Relaxed structures: Fm-3m TaN(100) on Fm-3m TiN(100)

1 cell of TaN(100) on 1 of TiN(100), with [01-1] along [011]; the film is strained by −3.5% and −3.5% in the plane and +2.0% along its normal. The learned potential PET-MAD placed the film on the substrate, for up to three pairs of terminations. DFT then relaxed up to 6 Å on each side of the interface, with the rest of the substrate held and the rest of the film rigid, and the same atoms of each slab alone.

The interface (12 N, 6 Ta and 6 Ti atoms), relaxed in r2SCAN+rVV10:
24
Lattice="2.9929 0 0 0 2.9929 0 0 0 38.4" pbc="T T F"
N 0.001 2.993 6.786
Ti 1.496 1.494 6.968
N 1.496 1.495 8.949
Ti 2.991 2.991 8.969
Ti 1.494 1.496 11.049
N 2.992 2.992 11.079
N 1.494 1.496 13.148
Ti 2.991 2.992 13.188
Ti 1.494 1.495 15.246
N 2.99 2.992 15.27
Ti 2.989 2.99 17.293
N 1.493 1.494 17.428
N 2.989 2.991 19.445
Ta 1.492 1.494 19.665
Ta 2.992 2.993 21.7
N 1.494 1.495 22.034
N 2.99 2.991 23.902
Ta 1.491 1.492 24.42
Ta 0.136 0.133 26.714
N 1.633 1.631 27.487
N 0.134 0.131 29.477
Ta 1.629 1.626 29.628
Ta 0.134 0.128 31.655
N 1.631 1.627 32.02

The strained slab of Fm-3m TaN(100) alone (6 N and 6 Ta atoms), relaxed in r2SCAN+rVV10:
12
Lattice="2.9929 0 0 0 2.9929 0 0 0 25.6" pbc="T T F"
N 0.002 2.979 6.283
Ta 1.499 1.482 6.697
Ta 0.002 2.977 8.651
N 1.498 1.48 8.907
N 0.002 2.977 10.852
Ta 1.499 1.482 11.339
Ta 0.003 0.002 13.611
N 1.5 1.5 14.384
N 0.001 0 16.374
Ta 1.496 1.495 16.525
Ta 0.001 2.99 18.552
N 1.498 1.496 18.917
